Relaxed structures: amorphous Hf51Y35La14 oxide

A learned potential made each cell by melting and quenching, and DFT then relaxed it at 0 K.

A cell of the glass, with its volume free (Hf19La5O65Y13), relaxed in r2SCAN+rVV10:
102
Lattice="11.2321 0 0 0 11.2321 0 0 0 11.2321" pbc="T T T"
O 8.324 3.774 0.193
Y 2.179 7.028 0.242
Hf 10.184 8.18 0.176
O 5.779 3.971 0.342
Hf 0.741 10.671 0.308
O 6.616 9.957 0.504
O 3.724 5.474 0.823
O 9.501 6.348 1.029
O 0.851 8.836 1.054
O 10.589 0.582 1.24
O 6.595 6.873 1.257
Y 8.277 11.136 1.385
O 6.641 1.604 1.454
O 11.076 3.239 1.518
O 3.429 8.364 1.495
O 2.268 0.122 1.551
O 9.121 9.023 1.739
O 3.398 2.958 1.853
O 1.401 5.729 1.874
Hf 4.723 1.32 1.982
Y 5.487 8.779 1.96
La 6.931 4.032 2.4
Y 10.655 5.069 2.358
Hf 8.194 7.349 2.596
La 1.241 1.952 2.674
Hf 2.55 9.705 2.762
O 4.626 10.718 2.791
Hf 3.085 5.084 2.87
O 8.451 5.528 3.414
O 6.657 8.114 3.634
O 7.86 11.083 3.566
O 5.412 2.29 3.665
O 8.385 2.661 3.766
O 0.959 9.278 3.843
O 4.977 5.015 3.87
O 2.602 3.566 4.132
O 9.44 7.837 4.189
O 3.672 8.773 4.247
O 11.062 1.149 4.345
O 2.419 6.236 4.337
O 2.653 0.343 4.352
O 10.788 4.399 4.422
La 9.93 10.061 4.351
Hf 7.092 1.319 4.727
Hf 9.842 2.696 5.196
Hf 4.687 3.553 5.292
Hf 4.289 10.425 5.345
La 5.424 7.095 5.393
Y 9.419 6.097 5.504
Y 1.776 8.097 5.552
Y 1.407 4.671 5.662
O 5.562 0.614 5.815
Hf 1.298 0.69 5.861
O 6.519 3.082 5.935
O 8.665 1.151 6.044
O 0.244 6.582 6.14
O 0.031 10.478 6.231
O 0.403 2.689 6.282
O 8.935 4.065 6.415
O 5.189 9.068 6.538
O 2.817 10.277 6.649
O 3.222 3.587 6.714
O 7.532 6.589 6.653
O 5.298 5.057 6.785
O 3.4 6.873 6.768
Hf 7.226 4.442 7.423
O 1.664 1.076 7.759
O 10.01 8.411 7.819
O 1.45 5.115 8.011
Hf 3.53 5.241 7.992
O 1.439 8.399 7.99
Hf 0.152 6.846 8.227
Y 3.698 8.573 8.214
Y 8.285 0.89 8.265
O 9.527 5.994 8.298
Hf 8.123 7.761 8.329
Y 0.133 10.266 8.406
Y 0.65 2.938 8.502
O 7.873 9.894 8.469
O 7.471 2.949 8.761
La 3.555 0.87 9.039
O 10.369 1.285 8.953
O 6.134 0.751 9.219
O 6.11 8.016 9.208
O 7.261 5.528 9.273
O 4.564 4.248 9.396
O 3.517 6.733 9.575
O 4.329 10.031 9.662
Hf 6.301 9.99 9.778
O 10.527 4.089 9.883
O 1.721 10.787 9.888
O 2.209 2.783 10.085
O 8.683 7.552 10.239
Hf 9.073 5.385 10.29
O 0.216 6.933 10.309
O 10.407 9.893 10.431
Hf 6.655 2.331 10.602
Y 5.601 6.148 10.591
O 8.242 1.043 10.702
O 4.599 1.705 11.127
Y 10.005 2.333 11.059
Hf 3.7 3.594 11.148

A cell of the glass, with its volume free (Hf19La5O65Y13), relaxed in r2SCAN+rVV10:
102
Lattice="11.2229 0 0 0 11.2229 0 0 0 11.2229" pbc="T T T"
O 1.881 7.23 0.01
O 5.965 6.721 0.109
Hf 2.231 9.208 0.167
La 8.523 7.309 0.366
Y 8.252 2.503 0.527
O 1.233 4.061 0.511
O 2.936 1.926 0.636
O 7.579 4.699 0.588
Hf 10.614 4.633 0.706
O 11.034 0.901 0.847
Y 2.819 5.496 0.996
O 6.832 9.194 1.051
O 3.916 9.089 1.251
O 7.36 0.64 1.429
O 9.646 9.152 1.385
Hf 5.458 7.844 1.648
O 5.095 3.251 1.653
O 1.091 9.797 1.689
O 9.757 3.369 1.996
O 10.179 6.163 1.951
Hf 6.287 4.893 2.063
O 4.533 6.109 2.347
Hf 3.449 2.373 2.494
O 7.152 6.705 2.594
Hf 0.474 0.28 2.683
O 4.639 0.787 2.814
O 2.062 7.055 2.896
La 8.031 10.131 2.888
Y 0 7.841 2.988
O 2.763 4.316 3.114
O 1.528 1.941 3.189
Y 3.937 10.112 3.315
O 7.161 3.752 3.424
O 5.709 8.726 3.515
O 10.07 11.215 3.68
La 9.501 4.519 4.024
O 1.911 10.633 4.017
Y 6.144 1.92 4.063
Hf 3.283 6.249 4.278
O 8.639 8.504 4.389
Hf 7.007 7.333 4.61
O 3.935 2.479 4.694
O 10.826 6.293 4.652
Hf 1.82 3.331 4.751
O 6.961 0.01 4.872
O 5.221 6.103 4.969
O 0.225 8.821 5.071
O 11.146 3.287 5.294
O 7.971 5.783 5.439
O 4.129 10.21 5.479
O 2.308 5.098 5.628
O 2.946 7.848 5.613
Hf 1.994 9.721 5.771
La 9.434 10.416 5.933
O 6.149 2.616 6.136
Hf 10.835 7.338 6.309
O 6.433 8.333 6.307
Hf 5.954 10.293 6.355
Y 6.287 4.826 6.519
O 2.167 2.459 6.561
O 9.238 1.452 6.74
O 0.422 10.914 6.706
Hf 4.199 2.214 6.832
Y 0.043 1.866 7.147
O 9.23 8.098 7.205
O 4.362 4.047 7.508
O 7.684 10.356 7.496
O 2.745 10.757 7.484
O 5.279 0.609 7.585
O 0.974 8.435 7.59
Y 4.067 7.678 7.727
Y 2.149 4.505 7.802
O 0.12 5.96 7.75
La 7.524 1.698 8.134
O 7.7 4.117 8.124
O 5.886 6.557 8.111
Hf 7.47 8.226 8.267
O 5.396 9.379 8.449
Hf 1.106 10.271 8.603
O 0.545 3.328 8.705
O 2.642 6.347 8.744
Y 9.66 4.889 8.794
O 3.553 1.877 9.007
Hf 4.03 10.855 9.056
O 11.12 0.541 9.188
O 8.171 6.576 9.361
Hf 0.928 7.167 9.369
O 2.981 8.966 9.383
Y 6.292 5.138 9.816
O 8.056 9.248 9.995
O 0.309 9.047 10.098
O 6.442 2.804 10.219
O 8.367 0.701 10.264
O 2.21 11.056 10.283
O 10.677 6.124 10.383
O 9.76 3.483 10.482
O 5.166 0.323 10.595
Y 1.062 1.999 10.555
O 4.143 4.471 10.615
Hf 4.522 2.522 10.685
Y 10.069 10.539 10.89
Hf 6.911 10.744 11.009

A cell of the glass, with its volume free (Hf18La5O63Y13), relaxed in r2SCAN+rVV10:
99
Lattice="11.0214 0 0 0 11.0214 0 0 0 11.0214" pbc="T T T"
O 6.423 2.843 0.404
Hf 5.033 7.792 0.392
O 10.514 9.523 0.421
O 2.496 10.367 0.547
O 4.314 1.137 0.871
O 10.696 1.544 0.925
O 0.908 4.497 0.885
Y 7.59 9.511 1.005
O 3.819 4.431 1.061
O 5.315 9.697 1.122
Y 6.071 4.91 1.279
O 6.896 7.393 1.4
O 9.814 7 1.549
O 1.632 7.815 1.494
O 9.263 3.794 1.646
O 7.676 0.553 1.789
O 4.32 6.851 1.942
Hf 5.928 1.591 1.953
Hf 0.042 3.101 2.097
Hf 10.914 8.613 2.254
O 2.037 1.995 2.429
Y 2.874 10.987 2.587
Hf 3.089 3.771 2.816
O 5.18 3.245 2.866
O 8.929 9.012 2.934
Hf 8.31 6.868 2.966
O 7.13 5.252 3.147
Hf 2.799 7.344 3.095
O 0.718 10.222 3.24
O 4.895 0.585 3.54
O 1.116 3.988 3.596
La 8.994 0.299 3.817
O 10.236 2.258 3.841
O 9.705 5.694 3.841
O 7.218 2.01 3.971
Y 8.551 3.81 4.022
O 2.974 5.575 4.041
O 0.879 7.605 3.951
O 3.37 9.043 3.953
O 3.452 2.825 4.643
Hf 5.411 2.296 4.88
Y 0.487 5.625 4.947
O 7.548 7.355 4.872
Y 1.246 2.033 4.985
Y 5.154 10.001 5.022
O 7.382 10.108 5.277
Y 1.18 9.351 5.387
O 2.599 0.192 5.64
O 10.733 0.014 5.711
O 5.78 4.087 5.699
O 8.412 4.809 5.987
O 1.566 3.843 6.085
Y 3.61 4.639 6.122
Hf 6.692 5.903 6.113
O 4.79 6.545 6.224
O 10.242 7.996 6.226
Hf 8.383 8.662 6.216
O 5.435 0.882 6.304
O 9.786 2.633 6.697
O 1.794 7.707 6.896
O 4.565 9.754 7.095
O 10.953 5.236 7.156
Hf 3.513 0.698 7.4
Hf 10.287 0.926 7.411
O 3.852 2.703 7.436
O 7.128 7.777 7.489
O 1.208 1.624 7.658
O 8.77 10.254 7.661
Hf 8.968 4.212 7.836
Hf 0.112 7.091 7.93
O 6.883 5.169 8.028
La 3.925 7.698 7.995
Hf 1.236 3.756 8.069
O 2.754 5.272 8.188
Y 6.525 10.48 8.212
O 7.766 2.718 8.645
O 9.288 6.197 8.723
O 0.053 9.005 8.735
La 5.553 3.272 9.039
O 5.085 0.876 9.074
O 2.763 10.649 9.059
O 10.483 3.674 9.269
O 10.289 0.685 9.422
Hf 7.414 6.613 9.446
Hf 9.491 9.824 9.644
O 5.402 9.126 9.655
O 2.29 3.255 9.758
O 0.739 6.607 9.842
O 5.523 6.174 10.234
O 8.234 8.32 10.154
O 7.765 10.882 10.174
O 3.294 7.593 10.344
La 1.345 1.338 10.452
Y 1.462 8.736 10.466
Hf 4.287 10.691 10.535
Y 2.527 5.321 10.592
O 7.91 5.16 10.726
La 8.659 2.111 10.819
Y 10.101 5.468 11.014

A cell of the glass, with its volume free (Hf19La5O65Y13), relaxed in r2SCAN+rVV10:
102
Lattice="11.3103 0 0 0 11.3103 0 0 0 11.3103" pbc="T T T"
O 5.329 5.758 0.042
Y 9.496 1.218 0.077
O 7.867 6.319 0.062
O 8.514 3.166 0.453
La 3.824 3.712 0.742
Y 2.492 9.868 0.839
O 0.164 10.053 0.753
Hf 6.213 7.451 0.911
O 8.769 10.597 1.049
Hf 1.24 6.573 1.148
O 0.344 4.533 1.194
O 4.195 8.205 1.246
Y 5.943 11.001 1.157
Hf 9.881 9.012 1.519
O 3.794 0.18 1.654
O 10.732 7.091 1.712
O 7.088 4.512 2.036
Y 8.959 5.928 2.003
O 8.059 7.991 1.953
O 10.105 1.775 2.228
O 7.053 1.185 2.279
O 2.737 5.727 2.372
O 1.819 8.145 2.378
Hf 8.14 2.807 2.488
O 2.116 2.931 2.541
Hf 0.119 3.294 2.869
O 5.718 6.934 2.86
Hf 3.711 7.399 3.043
O 6.145 9.867 2.981
O 4.504 3.603 3.272
O 9.628 4.166 3.258
O 1.358 10.725 3.415
Y 2.838 0.982 3.486
O 10.303 9.362 3.462
Y 10.535 0.223 3.752
Hf 2.835 4.309 4.051
O 8.359 6.365 4.135
Y 7.276 8.314 4.074
Hf 0.932 8.887 4.208
O 7.285 2.898 4.317
La 6.215 5.043 4.274
O 0.525 1.819 4.419
La 6.487 0.322 4.498
O 0.733 4.428 4.459
O 3.857 5.899 4.749
O 2.964 8.409 4.69
O 4.281 0.7 5.009
O 0.239 7.181 5.101
O 9.04 0.939 5.211
Y 10.066 5.557 5.25
O 5.8 7.521 5.639
O 2.706 3.095 5.687
O 7.607 9.757 5.708
O 0.215 9.622 5.985
Hf 8.161 2.57 6.133
O 10.111 3.526 6.248
Hf 0.72 2.76 6.265
Hf 3.814 7.309 6.291
O 7.521 4.602 6.387
O 6.509 1.517 6.588
Y 4.264 1.904 6.843
Hf 0.343 7.821 7.096
La 9.578 10.832 7.201
O 2.114 6.859 7.309
O 11.249 1.274 7.4
O 10.264 6.229 7.36
Y 6.399 8.898 7.352
O 4.121 8.996 7.483
O 2.476 0.988 7.782
Hf 6.395 5.231 7.914
O 4.661 6.269 7.858
O 5.403 3.492 8.043
O 8.55 2.086 8.101
O 0.886 3.57 8.237
O 7.254 7.139 8.312
O 10.29 8.676 8.388
O 4.872 0.327 8.504
Y 9.866 3.809 8.486
O 1.517 9.062 8.488
O 7.665 10.268 8.465
Hf 3.227 10.474 8.626
Y 6.518 1.671 9.001
Hf 1.095 1.499 9.155
O 7.786 4.616 9.289
Y 9.136 6.863 9.353
La 3.218 7.271 9.554
O 10.054 11.041 9.733
O 10.603 5.332 9.968
Hf 0.133 9.488 9.999
O 1.595 11.077 10.065
O 10.84 2.498 10.185
O 3.703 9.505 10.275
Hf 8.149 10.028 10.348
O 2.196 2.659 10.504
Hf 0.805 4.165 10.502
O 7.392 0.564 10.702
O 9.594 8.548 10.782
O 5.673 2.951 10.913
O 2.289 5.482 10.93
O 1.322 7.963 10.97
O 6.532 9.129 11.141
Hf 7.001 4.431 11.188

A cell of the glass, with its volume free (Hf18La6O63Y12), relaxed in r2SCAN+rVV10:
99
Lattice="11.0047 0 0 0 11.0047 0 0 0 11.0047" pbc="T T T"
O 3.941 3.121 -0.001
O 9.201 4.646 0.082
Y 4.911 6.833 0.087
O 9.151 1.449 0.269
O 6.132 4.995 0.288
O 1.228 2.026 0.545
O 6.664 2.421 0.727
O 0.762 10.453 0.882
O 3.463 10.447 1
O 0.776 8.013 1.121
O 8.98 7.444 1.151
O 3.346 7.966 1.214
O 0.445 5.593 1.442
Hf 5.272 3.707 1.624
La 1.897 3.903 1.644
O 5.995 8.183 1.557
O 8.395 9.958 1.612
Hf 7.698 0.775 1.665
O 4.009 5.244 2.014
Hf 9.677 4.84 2.067
O 5.771 0.12 2.161
Y 2.144 0.704 2.179
Y 10.382 9.246 2.258
O 3.687 2.361 2.493
Hf 4.556 9.277 2.491
O 7.836 5.096 2.776
Y 1.941 7.026 2.763
O 10.647 3.318 2.886
Y 7.354 7.29 2.964
O 0.48 0.053 3.4
O 8.31 1.044 3.533
O 5.903 3.302 3.534
O 1.981 5.009 3.814
O 10.207 5.834 3.788
O 3.238 10.608 3.818
O 3.707 7.899 3.864
O 8.914 8.53 3.917
Y 5.019 1.212 4.009
O 0.658 8.431 4.034
O 6.06 9.11 4.192
Y 10.268 1.631 4.39
O 6.036 6.236 4.547
La 4.184 4.671 4.571
Y 7.67 4.351 4.887
O 1.249 2.528 4.962
Hf 0.385 4.495 4.992
Hf 1.343 10.12 5.044
Hf 10.048 7.354 5.13
La 7.947 10.223 5.407
Hf 5.029 7.83 5.451
O 4.045 2.362 5.618
O 9.677 3.431 5.571
O 10.466 10.713 5.723
O 6.343 0.96 5.8
O 0.61 6.374 5.845
O 8.617 6.042 5.906
O 3.897 6.303 6.344
O 2.121 0.403 6.495
O 6.198 3.907 6.456
Hf 2.335 2.388 6.675
O 9.237 8.34 6.708
O 1.584 8.95 6.814
O 4.404 9.253 6.786
O 1.328 4.208 6.861
O 6.437 7.511 7.139
Hf 5.543 2.113 7.207
La 1.848 6.583 7.712
O 3.983 3.496 7.828
Y 5.369 5.478 7.789
Hf 8.452 6.692 7.845
O 7.82 10.578 7.83
Hf 2.941 10.157 7.924
La 10.503 9.651 8.116
O 4.398 0.599 8.237
O 10.185 5.748 8.333
Y 10.717 3.606 8.427
Y 5.937 9.335 8.428
O 10.29 1.07 8.666
O 1.712 2.382 8.666
O 7.288 5.311 8.817
O 8.725 2.948 8.912
O 6.441 2.138 9.064
Hf 8.291 0.923 9.291
O 3.817 5.729 9.356
O 9.104 7.86 9.4
O 1.543 10.595 9.436
Hf 2.902 3.83 9.49
O 1.106 7.932 9.493
O 3.806 9.115 9.519
O 1.2 4.802 9.864
O 6.47 7.928 9.95
O 9.53 10.206 10.2
Hf 7.561 3.892 10.251
O 6.899 10.695 10.429
Hf 0.068 0.77 10.542
Y 10.669 6.552 10.543
La 4.866 0.848 10.669
Hf 8.061 8.814 10.902
Hf 2.068 9.093 10.925

A cell of the glass, with its volume free (Hf19La5O65Y13), relaxed in r2SCAN+rVV10:
102
Lattice="11.2361 0 0 0 11.2361 0 0 0 11.2361" pbc="T T T"
O 2.174 1.416 0.384
O 0.139 10.475 0.49
O 8.105 2.995 0.607
O 8.637 0.285 0.746
O 5.261 1.863 0.748
O 5.143 8.665 0.778
O 2.786 10.1 0.851
Hf 1.416 5.974 1.307
O 10.845 6.824 1.329
O 7.065 7.074 1.292
Y 7.737 9.599 1.251
O 1.717 3.863 1.466
Hf 9.628 1.952 1.55
Hf 3.563 2.742 1.592
Hf 5.1 6.463 1.658
O 3.159 6.854 1.711
Hf 6.628 2.956 1.917
O 4.933 4.345 1.888
Hf 1.345 11.232 1.854
Hf 4.358 10.091 2.053
La 8.915 6.157 2.411
O 3.336 0.764 2.634
O 10.005 3.752 2.619
O 6.262 10.47 2.687
O 0.063 1.397 2.785
O 8.949 8.827 2.79
O 7.996 1.713 2.985
O 7.191 4.501 3.082
O 1.343 5.761 3.342
O 3.159 3.307 3.521
O 3.842 9.008 3.506
O 5.483 2.151 3.552
Y 0.878 3.569 3.571
O 4.979 6.619 3.706
O 1.192 10.43 3.716
Hf 6.669 0.552 4.212
Y 5.05 4.508 4.341
O 10.052 6.824 4.303
Y 2.677 7.196 4.325
Hf 3.627 1.554 4.578
La 8.729 3.518 4.668
O 7.524 7.243 4.831
Y 5.656 8.528 4.762
Hf 9.026 8.638 4.769
Hf 0.281 0.407 5.059
O 1.73 1.945 5.208
O 7.36 10.074 5.212
O 4.93 0.123 5.26
O 11.082 4.23 5.351
O 9.913 10.381 5.494
O 7.541 1.703 5.637
O 10.111 1.76 5.823
O 6.753 4.498 5.789
O 4.332 2.947 5.858
O 3.516 5.663 5.904
O 1.052 7.57 5.905
Hf 10.841 6.17 6.012
O 3.714 8.521 6.198
O 9.427 7.626 6.642
Hf 7.428 6.203 6.745
Hf 8.699 0.392 6.794
O 9.149 4.934 6.843
O 5.986 7.688 6.753
O 0.956 11.197 6.846
Y 2.665 3.759 7.123
Y 1.798 9.259 7.13
Y 6.092 2.847 7.208
Y 10.583 3.267 7.444
Hf 4.203 6.882 7.487
O 0.722 5.119 7.56
O 6.881 0.878 7.802
La 5.737 10.097 7.789
O 8.208 9.945 7.906
O 5.668 5.403 7.981
O 9.554 1.372 8.378
O 4.134 2.642 8.398
O 2.517 7.732 8.485
Hf 9.294 8.369 8.54
O 7.887 6.88 8.623
O 1.169 2.658 8.749
O 3.183 5.287 8.687
O 11.034 9.468 8.869
O 5.033 8.181 9.087
O 2.801 10.606 9.102
Hf 1.258 6.282 9.166
O 10.671 7.012 9.27
La 0.388 0.3 9.399
O 6.463 3.23 9.412
Hf 4.815 4.361 9.627
Y 3.939 1.11 10.037
O 5.644 11.018 9.965
La 7.576 1.293 10.087
Y 6.662 7.347 10.287
Y 3.355 8.799 10.403
O 8.619 8.656 10.584
O 0.85 5.046 10.678
Hf 1.259 3.13 10.766
O 3.415 3.404 10.803
O 5.187 5.855 10.909
O 1.631 7.475 10.922
O 10.789 2.168 11.125
Y 10.881 8.443 11.149
